Relaxed crystal structures

Cr2Rh2N (P4/mmm), relaxed in r2SCAN:
{"group": "P4/mmm", "cell": {"a": 3.915, "c": 3.977}, "sites": [["Rh", "1a", 0, 0, 0], ["Rh", "1c", 0.5, 0.5, 0], ["Cr", "2e", 0, 0.5, 0.5], ["N", "1d", 0.5, 0.5, 0.5]]}
